Relaxed structures: amorphous SiO2/HfO2 with an oxide layer of 75% Cs and 25% Sc

Each slab has the added oxide between SiO2 below and HfO2 above. Learned potentials melted, quenched and relaxed it. DFT then relaxed only its middle, for up to 12 steps.

A slab (Cs6Hf24O102Sc2Si24), relaxed in r2SCAN:
158
Lattice="10.5 0 0 0 10.5 0 0 0 30" pbc="T T F"
O 3.003 5.303 5.165
O 2.218 7.992 5.199
O 0.328 6.162 5.399
O 0.389 10.054 5.436
O 3.007 0.001 5.728
O 3.948 2.685 5.719
Si 1.937 6.441 5.704
O 8.006 0.011 5.857
O 5.602 4.932 5.946
O 9.13 8.247 5.925
Si 4.059 4.326 6.011
Si 1.809 9.397 5.961
O 8.254 5.712 6.163
Si 9.46 9.825 6.22
Si 9.542 6.713 6.277
Si 3.913 1.186 6.438
O 5.473 0.71 6.594
Si 6.841 5.403 6.943
Si 6.946 0.243 7.1
O 2.064 6.485 7.329
O 3.537 4.511 7.492
O 1.465 8.93 7.524
O 9.767 10.467 7.71
O 6.519 6.773 7.766
O 10.076 6.903 7.803
O 3.166 1.264 7.883
O 7.048 4.171 7.998
O 6.835 9.361 7.97
O 7.665 1.368 8.051
Si 1.074 7.456 8.164
Si 9.141 1.09 8.726
Si 6.793 7.977 8.825
O 10.055 2.446 8.961
Si 3.765 4.01 9.051
O 5.247 3.36 9.44
Si 2.824 1.166 9.505
Si 6.726 4.007 9.549
O 2.781 2.889 9.607
O 3.732 10.209 9.613
O 1.075 7.28 9.754
O 8.065 7.702 9.807
O 5.548 8.22 9.845
O 3.565 5.413 9.857
O 1.303 0.842 10.012
O 8.793 0.485 10.194
O 10.357 4.854 10.166
Si 9.851 3.322 10.279
O 8.07 3.328 10.412
O 6.512 5.339 10.431
Si 4.359 9.069 10.548
Si 0.491 6.207 10.812
O 3.342 7.871 11.01
Si 3.372 6.267 11.198
O 3.024 1.272 11.439
Si 8.339 7.655 11.415
O 0.12 2.633 11.518
Si 1.204 1.258 11.688
O 9.774 6.871 11.664
Si 9.075 0.093 11.754
O 5.584 1.808 11.787
O 1.825 5.914 11.754
O 4.777 9.811 11.943
Si 6.227 5.63 12.023
O 8.458 9.121 12.043
O 0.159 10.481 11.988
O 4.61 5.911 12.22
Si 4.387 0.87 12.278
Sc 7.199 2.591 12.294
O 7.144 6.956 12.27
O 8.391 1.15 12.761
O 6.747 4.426 12.941
O 1.514 1.486 13.333
Cs 1.379 8.561 13.686
O 4.076 1.045 13.84
Cs 0.386 4.554 14.228
Si 2.647 1.53 14.547
O 2.654 2.971 15.173
O 2.329 0.328 15.624
O 9.841 7.187 15.727
Cs 7.082 8.484 16.122
Cs 3.993 5.171 16.231
O 2.381 7.841 16.323
Cs 0.429 2.129 17.04
Hf 0.592 7.199 17.107
O 1.142 5.201 17.226
Hf 2.705 9.588 17.194
O 4.649 9.619 17.49
O 0.684 9.248 17.795
Cs 8.048 4.59 18.134
O 2.393 0.791 18.995
O 5.705 3.297 19.031
O 10.318 6.549 18.958
O 5.835 6.018 19.128
O 6.335 0.733 19.233
Hf 1.228 4.971 19.227
O 9.707 0.874 19.28
O 2.955 6.11 19.256
O 2.835 8.892 19.283
O 2.696 3.519 19.419
O 6.671 8.686 19.5
Hf 4.888 9.784 19.479
Hf 0.848 9.95 19.721
Sc 8.044 10.22 19.651
O 0.022 3.518 19.796
Hf 4.444 4.616 19.774
O 9.466 8.911 20.006
Hf 2.856 1.909 20.677
Hf 6.209 2.194 20.67
O 7.917 3.213 20.722
Hf 6.245 7.101 20.701
Hf 9.572 2.168 20.849
Hf 9.939 7.209 20.837
Hf 2.873 7.444 20.793
O 4.645 8.421 20.988
O 4.436 0.665 21.057
O 1.135 8.501 21.118
O 4.479 3.209 21.249
O 1.099 5.908 21.2
O 8.102 6.358 21.179
O 7.991 0.7 21.338
O 1.043 0.963 21.259
O 4.534 5.945 21.343
O 2.791 1.92 22.941
O 6.288 1.921 22.937
O 9.79 1.922 22.938
O 2.792 7.168 22.924
O 6.295 7.171 22.923
O 9.798 7.168 22.922
O 2.795 4.638 23.124
O 6.293 4.641 23.116
O 9.793 4.64 23.122
O 2.793 9.893 23.128
O 6.292 9.895 23.132
O 9.795 9.895 23.126
Hf 1.043 0.509 23.42
Hf 4.542 0.51 23.424
Hf 8.044 0.51 23.421
Hf 1.045 5.755 23.404
Hf 4.544 5.757 23.403
Hf 8.044 5.759 23.402
Hf 2.794 3.173 24.522
Hf 6.293 3.176 24.517
Hf 9.791 3.174 24.52
Hf 2.793 8.417 24.512
Hf 6.294 8.419 24.514
Hf 9.795 8.417 24.51
O 1.039 1.875 24.895
O 4.545 1.878 24.898
O 8.041 1.88 24.893
O 1.044 4.318 24.938
O 4.545 4.322 24.938
O 8.04 4.324 24.936
O 1.043 7.119 24.88
O 4.547 7.125 24.875
O 8.046 7.126 24.875
O 1.043 9.562 24.942
O 4.54 9.565 24.947
O 8.046 9.566 24.942

A slab (Cs6Hf24O102Sc2Si24), relaxed in r2SCAN:
158
Lattice="10.5 0 0 0 10.5 0 0 0 30" pbc="T T F"
O 5.545 3.432 5.318
O 0.218 3.483 5.314
O 7.656 1.917 5.387
O 2.867 2.865 5.352
O 0.972 0.906 5.45
O 0.403 8.743 5.507
O 8.999 10.304 5.507
O 10.279 6.094 5.624
O 8.203 4.44 5.723
Si 1.363 2.436 5.84
Si 7.058 3.302 5.935
O 2.228 7.192 6.037
Si 0.024 10.211 6.028
Si 9.795 4.607 6.074
Si 4.264 2.882 6.198
Si 0.621 7.326 6.247
O 6.435 10.212 6.248
Si 7.805 0.562 6.252
O 4.045 9.175 6.497
O 4.459 1.349 6.726
Si 3.308 7.849 7.045
Si 5.028 10.358 7.03
O 4.31 6.599 7.335
O 1.403 2.57 7.462
O 6.815 3.069 7.506
O 4.238 3.925 7.455
O 10.083 4.404 7.685
O 0.079 10.281 7.666
O 8.265 0.832 7.797
O 0.199 7.421 7.832
O 2.075 5.135 7.867
Si 3.682 5.298 8.089
Si 1.043 3.939 8.262
O 2.537 8.238 8.434
O 5.268 10.115 8.609
Si 9.358 0.05 8.718
Si 6.77 3.564 9.061
O 6.11 5.061 9.088
O 5.572 7.664 9.058
Si 1.141 7.781 9.109
O 8.847 9.067 9.12
O 3.717 5.552 9.71
O 0.841 3.577 9.799
Si 5.551 9.082 9.791
O 8.188 3.629 9.88
Si 6.171 6.429 9.919
O 7.764 6.737 9.927
O 9.825 0.885 10.018
O 3.07 2.176 9.993
O 5.801 2.677 10.003
O 1.248 6.44 10.074
O 0.816 8.925 10.179
Si 8.206 8.231 10.319
O 6.91 9.151 10.677
Si 1.986 3.019 10.805
Si 2.553 5.838 10.827
O 4.344 9.133 10.917
Sc 3.995 0.912 11.21
O 5.539 6.709 11.414
Si 8.471 3.706 11.492
Si 10.295 1.209 11.556
O 2.328 4.429 11.599
O 9.105 7.914 11.633
O 5.956 0.884 11.708
Si 5.867 2.509 11.657
O 1.298 1.874 11.756
O 2.996 7.04 11.846
O 9.157 5.093 11.925
O 9.308 2.415 12.029
Si 4.453 7.799 12.055
Sc 0.55 8.557 12.061
O 7.007 3.508 12.232
O 4.372 2.621 12.28
O 10.337 10.393 12.485
Si 9.181 6.52 12.755
O 0.219 6.924 13.129
O 4.666 8.41 13.463
O 8.069 6.705 13.825
Cs 7.43 9.689 13.833
Cs 2.601 4.16 14.854
Cs 5.636 6.824 15.801
Cs 4.503 0.284 16.1
Cs 9.896 1.59 16.236
Cs 9.947 7.272 16.187
O 7.105 9.292 16.743
O 2.05 2.206 16.769
O 1.753 5.773 16.845
O 0.822 0.365 18.612
O 6.04 0.832 18.563
O 6.058 7.34 18.6
Hf 7.282 9.328 18.646
O 3.378 0.431 18.701
O 8.548 0.677 18.677
Hf 2.19 2.139 18.656
O 6.025 4.095 18.669
O 8.559 4.082 18.696
Hf 2.132 6.032 18.656
O 8.546 7.5 18.718
O 3.368 7.728 18.654
O 0.821 7.797 18.67
O 3.077 4.086 18.771
Hf 7.211 2.372 19.167
Hf 7.226 5.798 19.198
Hf 2.032 9.332 19.23
O 0.511 2.542 19.784
O 0.524 5.647 19.895
Hf 9.927 0.548 20.15
Hf 4.756 0.596 20.212
Hf 4.546 4.094 20.208
Hf 9.859 4.085 20.249
Hf 4.732 7.568 20.191
Hf 9.932 7.623 20.179
O 5.842 9.337 20.177
O 3.353 2.279 20.617
O 5.867 2.373 20.599
O 5.862 5.794 20.612
O 3.357 5.888 20.628
O 8.636 9.348 20.557
O 8.6 2.309 20.708
O 8.599 5.853 20.722
O 3.386 9.325 20.742
O 0.625 9.351 20.655
O 4.509 0.586 22.34
O 9.759 0.586 22.339
O 4.507 4.086 22.337
O 9.758 4.087 22.339
O 4.51 7.588 22.34
O 9.76 7.588 22.34
O 1.981 0.582 22.535
O 7.23 0.584 22.535
O 1.98 4.085 22.534
O 7.231 4.084 22.533
O 1.98 7.583 22.534
O 7.231 7.584 22.535
Hf 3.094 2.334 22.822
Hf 8.344 2.334 22.822
Hf 3.094 5.833 22.822
Hf 8.346 5.833 22.823
Hf 3.095 9.334 22.824
Hf 8.345 9.335 22.823
Hf 0.509 0.581 23.924
Hf 5.759 0.582 23.923
Hf 0.508 4.082 23.923
Hf 5.758 4.082 23.923
Hf 0.508 7.582 23.925
Hf 5.759 7.582 23.924
O 1.654 2.332 24.345
O 4.462 2.337 24.295
O 6.904 2.332 24.345
O 9.713 2.336 24.296
O 1.654 5.832 24.348
O 4.463 5.836 24.295
O 6.904 5.832 24.347
O 9.712 5.836 24.297
O 1.653 9.33 24.347
O 4.462 9.336 24.298
O 6.903 9.332 24.347
O 9.712 9.338 24.299

A slab (Cs6Hf24O102Sc2Si24), relaxed in r2SCAN:
158
Lattice="10.5 0 0 0 10.5 0 0 0 30" pbc="T T F"
O 1.528 5.65 5.309
O 10.086 7.745 5.408
O 4.692 8.739 5.45
O 2.357 2.89 5.51
O 7.409 8.107 5.497
O 2.846 0.21 5.558
O 0.362 1.265 5.584
O 3.949 4.829 5.934
O 2.122 8.178 5.929
Si 0.961 7.053 5.99
O 8.904 10.155 5.978
Si 1.901 1.433 6.072
Si 2.369 4.428 6.064
Si 8.849 8.543 6.129
O 8.444 2.309 6.21
O 6.804 4.389 6.222
Si 3.306 9.261 6.156
Si 5.981 8.136 6.26
Si 9.491 1.085 6.43
Si 5.364 5.053 6.704
O 5.612 6.641 6.743
Si 8.04 3.655 7.033
O 9.398 4.539 7.285
O 1.598 4.3 7.519
O 0.579 6.617 7.508
O 6.166 9.104 7.568
O 1.927 1.31 7.705
O 8.875 8.168 7.704
O 3.611 9.394 7.756
O 9.86 1.13 8.017
Si 0.256 5.11 8.023
O 5.057 4.369 8.134
O 7.438 3.297 8.51
Si 4.966 9.235 8.647
Si 0.757 1.27 8.821
O 7.364 5.976 8.914
Si 6.478 4.506 9.13
Si 8.338 7.369 9.067
O 5.197 0.196 9.469
O 10.393 4.837 9.546
O 4.97 8.056 9.771
O 0.608 10.44 9.775
O 0.932 2.498 9.854
O 9.684 7.192 9.947
O 7.477 8.417 10
O 3.452 2.18 10.488
O 3.029 10.047 10.479
Si 4.146 0.707 10.622
Cs 7.899 1.291 10.613
O 6.266 4.017 10.618
Si 10.494 5.974 10.713
O 1.653 6.157 10.73
Si 6.172 7.957 10.9
Si 1.969 2.518 11.121
Si 1.545 10.187 11.071
O 6.492 6.621 11.682
O 1.524 1.122 11.935
O 1.158 8.873 11.891
O 1.858 3.853 12.026
O 4.002 5.257 12.046
Si 2.439 5.473 11.984
O 9.889 5.691 12.125
O 5.995 9.067 12.075
O 4.669 0.665 12.157
Sc 5.89 4.89 12.34
Cs 8.967 8.323 12.983
Si 4.855 9.766 13.034
O 3.507 8.831 13.051
O 2.08 6.558 13.187
Si 1.973 8.22 13.22
O 6.829 4.221 14.002
O 1.159 8.667 14.475
O 5.367 10.071 14.49
Cs 9.941 4.713 14.7
Cs 1.444 1.138 15.091
Si 6.66 3.587 15.51
O 5.337 2.67 15.583
O 7.999 2.542 15.811
Sc 5.116 0.804 16.16
Cs 3.193 7.661 16.232
Cs 7.062 7.796 16.186
O 6.776 4.792 16.589
O 3.402 0.063 16.667
O 7.011 0.214 16.686
O 9.722 0.56 16.693
Si 8.276 1.251 16.786
O 1.472 9.192 18.345
O 5.056 1.205 18.434
O 8.168 1.502 18.414
O 4.944 6.419 18.445
O 8.609 6.527 18.441
O 5.116 9.165 18.395
O 1.511 1.195 18.501
O 4.902 3.942 18.514
O 1.497 3.969 18.462
O 8.628 4.045 18.535
O 1.532 6.437 18.498
O 8.484 9.346 18.546
Hf 6.726 5.06 18.675
Hf 3.23 10.418 18.661
Hf 10.348 10.369 18.686
Hf 6.708 10.365 18.913
Hf 3.245 5.087 18.958
Hf 10.286 5.164 18.957
Hf 1.5 2.527 20.001
Hf 4.985 2.523 20.002
Hf 1.52 7.835 19.979
Hf 5.033 7.767 19.972
Hf 8.514 7.827 19.995
Hf 8.514 2.653 20.062
O 3.271 8.891 20.108
O 6.738 3.67 20.184
O 10.296 8.922 20.204
O 10.162 1.154 20.333
O 6.745 8.898 20.33
O 3.277 1.152 20.411
O 3.217 3.667 20.36
O 10.301 3.709 20.374
O 6.766 6.373 20.371
O 6.736 1.154 20.5
O 3.266 6.385 20.489
O 10.261 6.418 20.498
O 1.498 2.29 22.132
O 4.999 2.289 22.134
O 8.501 2.292 22.133
O 1.501 7.539 22.131
O 5 7.539 22.129
O 8.499 7.541 22.131
O 1.504 5.013 22.328
O 5.002 5.012 22.328
O 8.502 5.014 22.327
O 1.506 10.264 22.329
O 5.002 10.263 22.329
O 8.502 10.265 22.328
Hf 3.255 0.878 22.619
Hf 6.752 0.878 22.618
Hf 10.254 0.878 22.616
Hf 3.253 6.127 22.615
Hf 6.752 6.128 22.615
Hf 10.253 6.128 22.614
Hf 1.502 3.541 23.716
Hf 5.002 3.542 23.718
Hf 8.503 3.542 23.716
Hf 1.503 8.791 23.715
Hf 5.002 8.79 23.716
Hf 8.501 8.792 23.715
O 3.25 2.25 24.088
O 6.752 2.249 24.088
O 10.253 2.246 24.088
O 3.253 4.691 24.145
O 6.753 4.69 24.142
O 10.252 4.687 24.139
O 3.254 7.499 24.085
O 6.75 7.498 24.086
O 10.251 7.496 24.086
O 3.253 9.94 24.147
O 6.752 9.939 24.144
O 10.253 9.936 24.139

A slab (Cs6Hf24O102Sc2Si24), relaxed in r2SCAN:
158
Lattice="10.5 0 0 0 10.5 0 0 0 30" pbc="T T F"
O 2.8 1.732 5.155
O 3.78 4.45 5.248
O 2.109 9.531 5.388
O 5.702 6.305 5.503
O 2.849 6.98 5.58
Si 3.501 2.99 5.938
Si 4.111 5.93 5.899
O 8.087 7.658 5.974
Si 2.239 0.499 6.086
Si 1.842 8.138 6.229
O 0.204 7.961 6.286
O 4.866 2.257 6.428
O 8.111 5.045 6.376
Si 7.133 6.383 6.376
O 0.777 1.049 6.513
O 9.102 10.183 6.491
Si 9.228 8.556 6.743
O 8.94 2.442 6.801
Si 9.775 1.052 7.1
O 2.535 3.349 7.202
O 3.264 0.193 7.367
Si 8.142 3.76 7.401
O 4.159 5.885 7.523
O 6.579 3.515 7.679
O 2.259 8.384 7.798
Si 5.511 2.351 7.902
O 6.653 6.576 7.918
O 4.837 8.443 7.932
O 8.918 8.432 8.334
Si 3.508 9.333 8.261
Si 5.133 6.892 8.366
O 6.283 1.079 8.548
O 9.939 0.973 8.72
Si 2.794 3.078 8.771
O 8.663 4.085 8.912
O 4.367 2.756 8.971
O 1.845 1.91 9.291
O 2.424 4.44 9.592
Si 8.163 8.686 9.784
O 3.557 9.818 9.772
Si 0.447 1.412 9.927
O 4.94 6.504 9.913
Si 6.873 0.866 10.031
O 6.646 8.213 10.012
O 8.059 10.309 10.054
Si 8.705 3.343 10.348
O 7.469 2.299 10.524
O 10.116 2.62 10.61
Si 1.861 5.384 10.745
O 0.27 5.328 10.902
O 5.63 0.57 11.021
O 2.437 6.871 10.986
O 9.042 8.124 11.034
O 0.844 0.419 11.135
Si 4.357 10.048 11.148
Si 5.672 7.285 11.199
O 8.545 4.306 11.643
O 4.886 8.668 11.759
O 7.016 6.715 11.964
O 3.333 0.259 12.152
Si 9.867 5.06 12.243
O 2.022 2.448 12.341
Cs 5.324 3.53 12.312
O 2.489 4.893 12.265
O 4.693 6.34 12.336
Si 8.353 7.525 12.409
Si 1.808 0.811 12.452
Si 3.123 6.593 12.501
O 9.411 6.403 12.967
Si 1.801 3.718 13.332
O 0.2 4.134 13.284
Cs 8.943 0.848 13.581
O 8.005 8.553 13.572
O 1.257 0.366 13.842
O 2.512 7.217 13.769
O 2.511 3.764 14.711
Cs 3.899 9.477 14.774
Sc 7.628 8.263 15.568
Cs 1.321 6.464 16.236
O 8.224 10.027 16.249
O 8.702 6.829 16.329
Cs 5.177 4.952 16.402
O 5.885 7.925 16.419
Cs 1.674 1.689 16.718
O 4.532 10.067 17.484
O 8.494 4.21 17.586
Hf 8.6 6.127 18.123
Hf 8.563 10.134 18.161
Hf 5.232 8.357 18.253
O 4.508 3.048 18.382
O 3.985 6.697 18.405
O 9.675 8.525 18.421
Sc 5.009 1.085 18.587
O 9.757 1.253 18.619
O 6.82 6.701 18.797
O 7.115 1.458 18.965
O 6.908 9.397 18.976
Hf 8.521 3.017 19.17
O 10.33 6.21 19.225
O 3.123 1.219 19.331
O 3.298 8.642 19.816
O 10.388 3.327 19.938
Hf 3.718 3.254 20.168
O 8.115 4.698 20.191
O 2.23 4.796 20.284
Hf 3.416 6.665 20.316
Hf 10.195 8.294 20.34
O 4.892 4.959 20.443
O 5.13 10.361 20.425
O 1.018 9.931 20.509
O 8.927 10.003 20.536
Hf 10.456 1.176 20.613
Hf 7.03 0.332 20.722
Hf 6.608 5.948 20.673
Hf 3.084 10.387 20.741
Hf 0.334 5.106 20.753
O 8.507 1.949 21.129
O 1.381 7.154 21.104
O 8.623 7.288 21.146
O 5.188 7.39 21.147
O 1.728 1.97 21.217
O 5.096 2.263 21.158
O 3.349 0.753 22.76
O 6.848 0.754 22.761
O 10.348 0.755 22.76
O 3.349 6.004 22.76
O 6.849 6.003 22.762
O 10.348 6.005 22.763
O 3.349 3.28 22.956
O 6.849 3.281 22.958
O 10.349 3.282 22.957
O 3.349 8.531 22.958
O 6.85 8.53 22.957
O 10.35 8.533 22.954
Hf 1.598 2.169 23.242
Hf 5.099 2.168 23.245
Hf 8.598 2.169 23.245
Hf 1.598 7.419 23.245
Hf 5.099 7.419 23.245
Hf 8.6 7.418 23.245
Hf 3.349 4.754 24.343
Hf 6.849 4.756 24.346
Hf 10.349 4.754 24.346
Hf 3.349 10.004 24.345
Hf 6.851 10.003 24.345
Hf 10.35 10.003 24.343
O 1.597 0.799 24.716
O 5.098 0.798 24.718
O 8.598 0.799 24.718
O 1.602 6.049 24.717
O 5.095 6.049 24.718
O 8.596 6.05 24.72
O 1.598 3.608 24.768
O 5.099 3.608 24.769
O 8.6 3.61 24.77
O 1.598 8.858 24.77
O 5.1 8.858 24.77
O 8.602 8.858 24.77

A slab (Cs6Hf24O102Sc2Si24), relaxed in r2SCAN:
158
Lattice="10.5 0 0 0 10.5 0 0 0 30" pbc="T T F"
O 2.996 5.014 5.03
O 5.366 3.873 5.431
O 5.246 6.572 5.371
Si 4.455 5.193 5.733
O 0.257 4.085 5.995
O 7.318 8.254 5.966
Si 1.819 4.564 6.098
O 7.016 1.911 6.17
O 10.146 8.079 6.32
Si 5.887 7.631 6.456
O 3.101 0.407 6.551
O 2.465 3.141 6.619
Si 5.922 2.995 6.691
O 4.772 8.794 6.708
O 1.563 6.036 6.761
Si 8.675 8.676 6.803
O 8.685 10.321 6.852
O 2.119 8.527 7.137
Si 8.118 1.306 7.204
Si 0.922 7.451 7.2
Si 3.167 1.871 7.299
O 9.255 2.443 7.315
Si 3.418 9.474 7.284
O 4.739 2.2 7.447
Si 10.026 3.853 7.448
O 4.248 5.209 7.391
O 6.521 4.073 7.782
O 9.201 5.213 7.848
O 6.17 6.789 7.829
O 8.483 7.932 8.229
Si 5.619 5.339 8.301
O 7.323 1.287 8.618
O 0.644 3.569 8.602
Si 9.276 6.598 8.747
O 0.328 7.123 8.694
O 2.486 1.594 8.755
O 3.622 9.763 8.887
Si 2.987 0.445 9.824
O 5.332 5.283 9.87
Si 8.032 1.594 10.031
O 9.027 2.884 10.037
Si 0.151 3.14 10.119
O 8.767 6.349 10.255
O 8.874 0.282 10.499
O 0.818 1.816 10.679
O 4.123 1.163 10.766
O 1.93 10.286 10.856
O 6.813 1.815 11.044
O 0.468 4.285 11.242
Si 5.676 5.635 11.411
O 6.463 7.087 11.425
Si 8.099 7.047 11.579
Cs 1.358 7.468 11.793
O 8.776 8.495 11.791
Si 1.222 0.934 12.045
O 6.703 4.554 12.025
Si 9.021 10.086 11.957
O 4.261 5.719 12.238
Si 4.017 1.582 12.327
O 3.873 3.181 12.496
Si 6.931 1.528 12.623
O 0.008 10.369 12.55
Si 0.595 3.861 12.849
O 7.806 0.169 12.878
O 2.708 0.842 12.933
O 8.416 6.145 12.865
O 5.407 1.202 13.133
O 0.756 2.282 13.055
Si 7.938 4.416 13.175
O 7.758 2.73 13.274
Si 3.607 4.577 13.27
O 1.947 4.702 13.376
O 9.681 4.317 13.542
Cs 5.535 8.802 14.485
O 4.342 4.762 14.68
O 7.39 4.791 14.662
O 0.007 7.432 14.789
Hf 9.079 6.111 15.22
O 8.429 9.447 15.58
Sc 10.335 9.199 15.712
Cs 8.601 2.186 16.09
Hf 5.88 5.179 16.061
O 7.488 6.847 16.28
O 0.544 0.402 16.37
Cs 2.961 2.108 16.369
O 9.876 5.007 16.459
Cs 1.925 6.279 16.722
O 4.831 6.508 16.981
O 5.788 3.639 17.177
Hf 7.712 8.817 17.307
O 5.879 9.393 17.445
O 10.347 8.617 17.745
Sc 0.247 0.132 18.272
O 8.493 0.075 18.259
O 4.76 1.314 18.673
O 3.445 4.663 18.808
O 3.414 8.369 18.758
O 1.955 1.05 18.889
Hf 4.706 6.354 18.973
O 8.208 7.774 18.969
Hf 5.337 3.165 19.249
Hf 4.858 9.905 19.166
Cs 9.062 4.518 19.268
O 6.085 5.11 19.424
Hf 10.129 7.972 19.81
O 7.089 2.483 19.857
O 5.57 7.856 19.945
O 10.055 1.323 20.013
O 1.175 6.697 19.992
Hf 8.107 0.806 20.072
O 0.976 9.453 20.256
O 6.53 10.061 20.342
Hf 2.588 8.221 20.541
Hf 2.533 4.6 20.575
Hf 1.459 1.297 20.698
O 1.141 3.24 20.737
Hf 7.322 8.148 20.726
O 3.966 3.176 20.939
O 3.635 6.396 20.963
O 8.969 9.54 20.959
O 3.696 9.911 20.983
O 9.02 6.778 21.063
O 2.573 1.201 22.677
O 7.824 1.201 22.667
O 2.574 4.679 22.676
O 7.825 4.678 22.668
O 2.587 8.189 22.672
O 7.838 8.189 22.663
O 5.102 1.191 22.872
O 10.354 1.192 22.873
O 5.103 4.685 22.872
O 10.354 4.685 22.874
O 5.113 8.189 22.86
O 10.365 8.188 22.864
Hf 9.25 6.436 23.15
Hf 9.25 9.938 23.148
Hf 3.986 2.938 23.163
Hf 9.238 2.937 23.157
Hf 3.998 6.437 23.154
Hf 3.997 9.939 23.156
Hf 6.587 8.188 24.248
Hf 1.328 1.189 24.264
Hf 6.581 1.19 24.256
Hf 1.329 4.684 24.263
Hf 6.581 4.684 24.256
Hf 1.336 8.187 24.257
O 2.624 2.94 24.645
O 7.874 2.939 24.636
O 2.632 6.437 24.627
O 7.882 6.436 24.619
O 2.632 9.94 24.628
O 7.883 9.941 24.617
O 0.18 2.937 24.686
O 5.433 2.939 24.685
O 0.191 6.441 24.681
O 5.442 6.442 24.677
O 0.19 9.934 24.68
O 5.444 9.936 24.678

A slab (Cs6Hf24O102Sc2Si24), relaxed in r2SCAN:
158
Lattice="10.5 0 0 0 10.5 0 0 0 30" pbc="T T F"
O 10.183 8.895 5.106
O 0.717 1.18 5.33
O 9.416 6.224 5.378
O 10.373 3.712 5.455
O 7.665 4.291 5.727
O 4.187 0.811 5.824
Si 0.645 10.102 5.801
O 5.076 3.48 5.869
Si 9.2 7.764 5.872
O 7.568 8.087 5.926
O 2.51 2.918 6.006
Si 9.216 4.729 6.031
O 2.205 9.547 5.957
Si 0.905 2.618 6.132
O 4.89 8.663 6.279
Si 3.995 2.358 6.398
O 5.842 6.102 6.437
Si 6.223 4.49 6.475
Si 3.746 9.859 6.498
Si 6.169 7.696 6.735
O 10.27 10.38 7.135
O 9.73 7.758 7.407
O 9.373 4.705 7.661
O 0.59 2.769 7.752
O 4.166 2.169 8.018
O 6.368 3.982 8.003
Si 9.988 9.17 8.149
O 3.679 10.112 8.118
O 6.127 0.39 8.3
O 6.428 7.874 8.358
Si 10.389 3.931 8.674
Si 4.596 0.791 8.781
O 0.977 9.071 8.769
O 8.571 9.499 8.826
O 1.005 4.98 9.113
O 2.739 7.034 9.305
Si 7.299 10.345 9.371
Si 6.379 4.566 9.56
O 9.663 3.218 9.891
O 6.985 6.074 9.911
Si 6.353 7.609 9.934
Si 1.804 8.273 9.902
O 7.96 1.118 10.092
O 4.837 4.567 10.105
Si 1.81 5.919 10.096
O 4.505 0.958 10.355
O 6.801 9.138 10.424
O 7.163 3.552 10.508
Si 8.426 2.557 10.758
O 0.882 7.136 10.752
O 2.527 9.295 10.877
O 5.106 7.428 10.958
O 2.502 4.955 11.191
Si 4.017 4.41 11.487
Si 4.641 1.319 11.961
O 3.982 2.899 12.056
O 8.895 2.399 12.237
Si 4.77 7.12 12.5
Si 2.667 9.438 12.522
O 6.05 1.243 12.609
O 4.532 5.492 12.634
Cs 8.816 10.111 12.553
O 3.562 0.306 12.705
O 3.529 8.044 12.959
Cs 1.066 2.181 13.092
O 1.303 9.507 13.277
O 6.002 7.425 13.531
Cs 0.244 6.811 13.9
Cs 7.248 2.999 14.396
O 8.221 8.344 14.726
Si 6.834 7.446 14.889
O 0.739 4.212 15.031
O 7.083 6.02 15.542
Cs 3.52 5.438 15.926
O 7.765 0.361 16.062
O 6.316 8.517 16.067
Si 7.815 9.269 16.073
O 10.221 1.689 16.23
Cs 4.304 0.417 16.552
Hf 0.096 3.613 16.674
O 9.877 5.882 16.869
O 8.956 8.98 17.199
O 5.789 4.466 17.475
Hf 7.509 5.472 17.479
Hf 9.288 0.63 17.554
O 1.852 3.351 17.554
O 8.574 3.763 17.628
O 1.726 7.279 17.604
Si 0.409 6.437 17.962
O 7.407 7.2 18.725
O 7.677 10.443 18.941
O 9.942 2.021 18.966
O 0.547 5.107 19.032
O 3.155 9.994 18.993
O 10.434 10.019 19.017
O 10.26 7.406 19.128
O 3.587 5.059 19.231
Hf 5.301 3.844 19.326
Sc 1.688 8.816 19.254
Hf 8.673 8.658 19.384
O 3.908 2.421 19.533
Hf 2.13 3.564 19.483
O 7.184 4.878 19.517
O 6.717 2.391 19.738
Hf 8.573 3.309 19.762
Sc 3.385 0.6 20.608
O 1.605 1.992 20.61
O 1.903 7.29 20.638
Hf 0.023 0.798 20.732
O 5.223 7.349 20.702
Hf 7.097 0.669 20.754
Hf 0.09 6.153 20.837
Hf 6.924 6.38 20.814
Hf 3.588 6.246 20.866
O 8.724 7.281 21.03
O 8.792 1.917 21.198
O 9.14 4.66 21.163
O 1.799 4.772 21.247
O 5.295 4.766 21.217
O 8.749 9.862 21.181
O 1.631 9.957 21.187
O 5.315 10.384 21.165
O 0.057 0.657 22.88
O 3.551 0.655 22.878
O 7.051 0.652 22.878
O 0.062 5.907 22.877
O 3.55 5.904 22.876
O 7.054 5.901 22.874
O 0.051 3.378 23.071
O 3.548 3.377 23.075
O 7.05 3.375 23.071
O 0.053 8.627 23.076
O 3.552 8.628 23.078
O 7.051 8.625 23.072
Hf 1.8 4.494 23.36
Hf 5.299 4.489 23.357
Hf 8.8 4.49 23.359
Hf 1.802 9.743 23.364
Hf 5.301 9.741 23.363
Hf 8.801 9.739 23.363
Hf 0.051 1.906 24.463
Hf 3.547 1.904 24.463
Hf 7.048 1.903 24.463
Hf 0.054 7.155 24.465
Hf 3.552 7.153 24.463
Hf 7.051 7.151 24.461
O 1.801 0.613 24.836
O 5.299 0.608 24.836
O 8.797 0.608 24.834
O 1.801 5.861 24.837
O 5.302 5.856 24.83
O 8.802 5.858 24.83
O 5.299 3.049 24.884
O 1.797 3.055 24.89
O 8.799 3.05 24.886
O 1.803 8.303 24.893
O 5.303 8.298 24.888
O 8.8 8.3 24.889
